Relaxed structures from a DFT study of these cases:
- the reaction Zn(HCOO)* + Cl* + HCOOH(g) → Zn(HCOO)2* + HCl(g) at a top Zn atom (originally bonded to 4 Cl) on δ-ZnCl2(100)
- the reaction Zn(HCOO)2* → Zn vacancy + Zn(HCOO)2(g) at a top Zn atom (originally bonded to 4 Cl) on δ-ZnCl2(100)
- the reaction Zn* + 2 Cl* → Zn vacancy + ZnCl2(g) at a top Zn atom (originally bonded to 4 Cl) on δ-ZnCl2(100)
- the reaction Zn* + 2 Cl* + 2 HCOOH(g) → Zn vacancy + Zn(HCOO)2(g) + 2 HCl(g) at a top Zn atom (originally bonded to 4 Cl) on δ-ZnCl2(100)
- the vacancy left by removing a top Zn atom (originally bonded to 4 Cl) and 2 Cl on δ-ZnCl2(100)
- the etch reaction ZnCl2(s) + 2 HCOOH(g) → Zn(HCOO)2(g) + 2 HCl(g) of bulk ZnCl2 (Pna21)
- a top Zn atom (originally bonded to 4 Cl) carrying 1 HCOO (the surface has 1 Cl fewer) on δ-ZnCl2(100)
- a top Zn atom (originally bonded to 4 Cl) carrying 2 HCOO (the surface has 2 Cl fewer) on δ-ZnCl2(100)

They can include metastable forms and reference structures, such as a clean host or a free molecule. Learned potentials proposed many of the starting structures, and made any amorphous part.

A slab (C2Cl46H2O4Zn24), relaxed in r2SCAN+rVV10 with the first 25 atoms held:
78
Lattice="14.2558 0 0 6.3256 12.7756 0 0 0 30" pbc="T T F"
Cl 6.195 4.799 6
Cl 2.006 2.344 6.452
Cl 12.91 4.214 7.251
Cl 17.442 6.959 7.283
Cl 15.6 10.086 7.442
Zn 5.166 5.854 7.519
Cl 10.482 6.869 7.508
Cl 8.412 10.094 7.647
Cl 7.174 0.684 7.755
Zn 14.795 3.113 7.762
Cl 14.066 0.387 8.644
Zn 17.054 8.763 8.643
Zn 15.07 12.024 8.582
Zn 12.102 5.801 8.713
Zn 9.831 8.683 8.748
Cl 10.554 0.621 8.873
Cl 4.771 3.65 9.021
Cl 8.427 3.988 9.052
Cl 6.236 7.026 9.148
Cl 18.858 10.069 9.106
Zn 7.963 11.846 9.054
Zn 6.776 2.445 9.185
Cl 13.71 7.322 9.242
Cl 11.514 10.148 9.256
Cl 3.399 0.429 9.473
Zn 18.569 12.204 9.764
Cl 15.304 3.493 9.918
Zn 3.084 2.552 10.18
Zn 7.906 5.889 10.196
Zn 13.22 9.235 10.445
Cl 11.527 4.46 10.465
Cl 16.644 7.683 10.633
Cl 14.667 11.046 10.595
Cl 9.343 7.587 10.692
Cl 7.547 10.696 10.976
Cl 6.297 1.323 11.123
Cl 18.723 12.594 12.002
Cl 7.15 5.131 12.213
Cl 3.558 3.254 12.308
Cl 5.563 8.432 12.3
Cl 9.377 2.167 12.413
Cl 14.575 5.615 12.352
Zn 12.423 4.944 12.489
Zn 17.579 8.217 12.619
Cl 10.83 11.662 12.583
Cl 13.269 8.883 12.672
Zn 8.61 11.428 12.83
Zn 7.276 1.635 13.145
Cl 1.141 0.519 13.448
Cl 10.956 6.358 13.47
Cl 16.489 10.008 13.476
Cl 12.662 3.082 13.775
Zn 18.081 11.538 13.935
Zn 2.553 2.22 14.024
Cl 3.287 6.557 14.188
Zn 10.575 2.39 14.314
Zn 6.514 8.695 14.323
Cl 8.601 9.625 14.254
Cl 13.837 12.449 14.309
Zn 7.673 4.871 14.429
Zn 15.459 5.687 14.43
Zn 12.33 7.806 14.557
Cl 6.308 3.028 14.66
Zn 11.782 11.593 14.655
O 3.894 1.146 14.926
Cl 10.934 0.387 15.341
O 11.858 9.727 15.289
Cl 5.335 10.433 15.278
Cl 15.814 3.666 15.453
Cl 9.51 4.029 15.517
Cl 6.889 6.753 15.489
Cl 14.096 6.933 15.729
C 3.834 0.527 16.018
C 11.153 9.203 16.247
O 10.81 12.252 16.236
O 11.079 7.979 16.332
H 3.195 0.905 16.828
H 10.656 9.881 16.948

A slab (C2Cl46H2O4Zn24), relaxed in r2SCAN+rVV10 with the first 25 atoms held:
78
Lattice="14.2558 0 0 6.3256 12.7756 0 0 0 30" pbc="T T F"
Cl 6.195 4.799 6
Cl 2.006 2.344 6.452
Cl 12.91 4.214 7.251
Cl 17.442 6.959 7.283
Cl 15.6 10.086 7.442
Zn 5.166 5.854 7.519
Cl 10.482 6.869 7.508
Cl 8.412 10.094 7.647
Cl 7.174 0.684 7.755
Zn 14.795 3.113 7.762
Cl 14.066 0.387 8.644
Zn 17.054 8.763 8.643
Zn 15.07 12.024 8.582
Zn 12.102 5.801 8.713
Zn 9.831 8.683 8.748
Cl 10.554 0.621 8.873
Cl 4.771 3.65 9.021
Cl 8.427 3.988 9.052
Cl 6.236 7.026 9.148
Cl 18.858 10.069 9.106
Zn 7.963 11.846 9.054
Zn 6.776 2.445 9.185
Cl 13.71 7.322 9.242
Cl 11.514 10.148 9.256
Cl 3.399 0.429 9.473
Zn 18.576 12.208 9.788
Cl 15.332 3.518 9.9
Zn 3.101 2.554 10.238
Zn 7.914 5.898 10.178
Cl 11.545 4.411 10.44
Zn 13.206 9.23 10.425
Cl 16.681 7.649 10.631
Cl 14.617 11.063 10.595
Cl 9.374 7.567 10.691
Cl 7.61 10.647 10.957
Cl 6.237 1.364 11.128
Cl 18.762 12.507 12.06
Cl 3.674 3.518 12.248
Cl 7.209 5.123 12.214
Cl 14.589 5.544 12.357
Cl 5.565 8.506 12.379
Cl 9.264 2.117 12.496
Zn 12.446 4.85 12.465
Cl 1.313 0.96 12.598
Zn 17.571 8.243 12.623
Cl 13.341 8.791 12.647
Cl 10.856 11.299 12.649
Zn 8.645 11.693 12.692
Zn 7.066 1.971 13.157
Cl 16.397 10.052 13.33
Cl 10.953 6.241 13.45
Cl 12.62 3.012 13.792
Zn 2.624 2.353 13.86
Zn 17.982 11.521 13.988
O 6.774 0.336 14.15
H 14.94 12.235 14.196
Zn 10.508 2.434 14.35
Cl 17.472 6.664 14.271
Zn 12.33 7.773 14.416
Zn 6.436 8.976 14.405
C 13.869 12.141 14.399
Zn 7.658 5.058 14.466
Zn 15.43 5.684 14.45
Cl 8.077 10.547 14.593
O 3.652 0.944 14.682
Cl 6.144 3.337 14.742
Zn 11.471 11.148 14.869
O 13.446 11.069 14.882
Cl 10.847 0.405 15.371
Cl 15.864 3.647 15.408
Cl 7.224 7.067 15.442
Cl 19.094 10.206 15.505
Cl 9.428 4.045 15.562
Cl 13.937 6.807 15.726
Cl 11.048 9.049 15.721
C 3.924 0.66 15.881
O 10.805 12.371 16.227
H 3.662 1.372 16.676

A slab (C2Cl46H2O4Zn24), relaxed in r2SCAN+rVV10 with the first 25 atoms held:
78
Lattice="14.2558 0 0 6.3256 12.7756 0 0 0 30" pbc="T T F"
Cl 6.195 4.799 6
Cl 2.006 2.344 6.452
Cl 12.91 4.214 7.251
Cl 17.442 6.959 7.283
Cl 15.6 10.086 7.442
Zn 5.166 5.854 7.519
Cl 10.482 6.869 7.508
Cl 8.412 10.094 7.647
Cl 7.174 0.684 7.755
Zn 14.795 3.113 7.762
Cl 14.066 0.387 8.644
Zn 17.054 8.763 8.643
Zn 15.07 12.024 8.582
Zn 12.102 5.801 8.713
Zn 9.831 8.683 8.748
Cl 10.554 0.621 8.873
Cl 4.771 3.65 9.021
Cl 8.427 3.988 9.052
Cl 6.236 7.026 9.148
Cl 18.858 10.069 9.106
Zn 7.963 11.846 9.054
Zn 6.776 2.445 9.185
Cl 13.71 7.322 9.242
Cl 11.514 10.148 9.256
Cl 3.399 0.429 9.473
Zn 18.571 12.205 9.767
Cl 15.33 3.531 9.905
Zn 3.088 2.54 10.198
Zn 7.924 5.902 10.173
Zn 13.251 9.258 10.393
Cl 11.491 4.508 10.498
Cl 16.601 7.695 10.629
Cl 14.683 11.07 10.593
Cl 9.359 7.592 10.693
Cl 7.551 10.731 10.996
Cl 6.288 1.303 11.108
Cl 18.745 12.602 12.003
Cl 7.184 5.158 12.197
Cl 5.497 8.395 12.259
Cl 9.372 2.089 12.411
Cl 3.465 3.078 12.392
Cl 14.54 5.604 12.373
Zn 12.382 4.947 12.53
Zn 17.523 8.213 12.625
Cl 13.414 8.929 12.624
Zn 8.612 11.348 12.91
Cl 10.78 11.829 12.861
Zn 7.273 1.555 13.139
Cl 16.507 10.035 13.496
Cl 10.988 6.41 13.585
Cl 1.081 0.338 13.718
Cl 12.631 3.079 13.791
Zn 18.148 11.522 13.938
Cl 8.613 9.336 14.026
Zn 2.52 2.027 14.156
Cl 17.485 6.553 14.199
Zn 10.557 2.326 14.315
Zn 6.483 8.603 14.269
Zn 7.65 4.854 14.41
Zn 15.439 5.603 14.446
Zn 12.511 7.863 14.404
Cl 13.699 12.462 14.423
Cl 6.257 3.04 14.556
Zn 11.526 12.23 15.11
Cl 5.397 10.381 15.25
O 3.847 1.121 15.261
O 11.903 9.431 15.315
Cl 10.963 0.348 15.354
Cl 15.796 3.611 15.489
Cl 9.475 3.988 15.491
Cl 6.805 6.685 15.5
Cl 14.027 6.829 15.751
C 10.946 9.747 16.074
O 10.584 10.932 16.236
C 4.358 1.434 16.414
H 10.408 8.968 16.63
O 5.288 0.773 16.861
H 3.928 2.288 16.95

A slab (C2Cl46H2O4Zn24), relaxed in r2SCAN+rVV10 with the first 25 atoms held:
78
Lattice="14.2558 0 0 6.3256 12.7756 0 0 0 30" pbc="T T F"
Cl 6.195 4.799 6
Cl 2.006 2.344 6.452
Cl 12.91 4.214 7.251
Cl 17.442 6.959 7.283
Cl 15.6 10.086 7.442
Zn 5.166 5.854 7.519
Cl 10.482 6.869 7.508
Cl 8.412 10.094 7.647
Cl 7.174 0.684 7.755
Zn 14.795 3.113 7.762
Cl 14.066 0.387 8.644
Zn 17.054 8.763 8.643
Zn 15.07 12.024 8.582
Zn 12.102 5.801 8.713
Zn 9.831 8.683 8.748
Cl 10.554 0.621 8.873
Cl 4.771 3.65 9.021
Cl 8.427 3.988 9.052
Cl 6.236 7.026 9.148
Cl 18.858 10.069 9.106
Zn 7.963 11.846 9.054
Zn 6.776 2.445 9.185
Cl 13.71 7.322 9.242
Cl 11.514 10.148 9.256
Cl 3.399 0.429 9.473
Zn 18.577 12.209 9.772
Cl 15.354 3.514 9.915
Zn 7.896 5.885 10.199
Zn 3.115 2.536 10.274
Zn 13.258 9.27 10.368
Cl 11.454 4.523 10.482
Cl 16.655 7.67 10.627
Cl 14.682 11.083 10.59
Cl 9.324 7.592 10.699
Cl 7.549 10.745 11.013
Cl 6.25 1.289 11.099
Cl 18.83 12.636 11.994
Cl 7.114 5.047 12.178
Cl 9.387 2.094 12.335
Cl 14.499 5.674 12.324
Cl 5.609 8.366 12.291
Cl 10.928 11.299 12.38
Cl 3.506 3.078 12.472
Zn 12.365 4.967 12.501
Zn 17.624 8.203 12.599
Cl 13.525 8.924 12.597
Zn 8.737 11.376 12.861
Zn 7.311 1.512 13.083
Cl 16.598 10.049 13.406
Cl 10.971 6.45 13.557
Cl 1.281 0.397 13.663
Cl 12.611 3.074 13.7
Zn 18.201 11.554 13.913
Cl 17.477 6.573 14.194
Cl 13.943 12.316 14.193
Zn 2.557 2.172 14.35
Zn 10.551 2.329 14.254
Zn 12.481 7.914 14.311
Zn 6.569 8.663 14.308
Cl 8.666 9.527 14.262
Zn 7.593 4.786 14.395
Zn 15.388 5.721 14.403
Zn 11.868 11.46 14.488
Cl 6.327 2.87 14.626
O 4.32 0.121 14.926
O 11.896 9.559 15.208
Cl 10.981 0.37 15.319
Cl 5.395 10.4 15.269
Cl 15.49 3.736 15.422
Cl 9.487 3.996 15.428
Cl 6.846 6.673 15.457
Cl 14.013 7.015 15.721
C 4.216 0.807 15.98
O 3.505 1.836 16.027
C 11.946 9.826 16.493
H 4.755 0.502 16.884
O 11.936 10.976 16.883
H 11.994 8.96 17.166
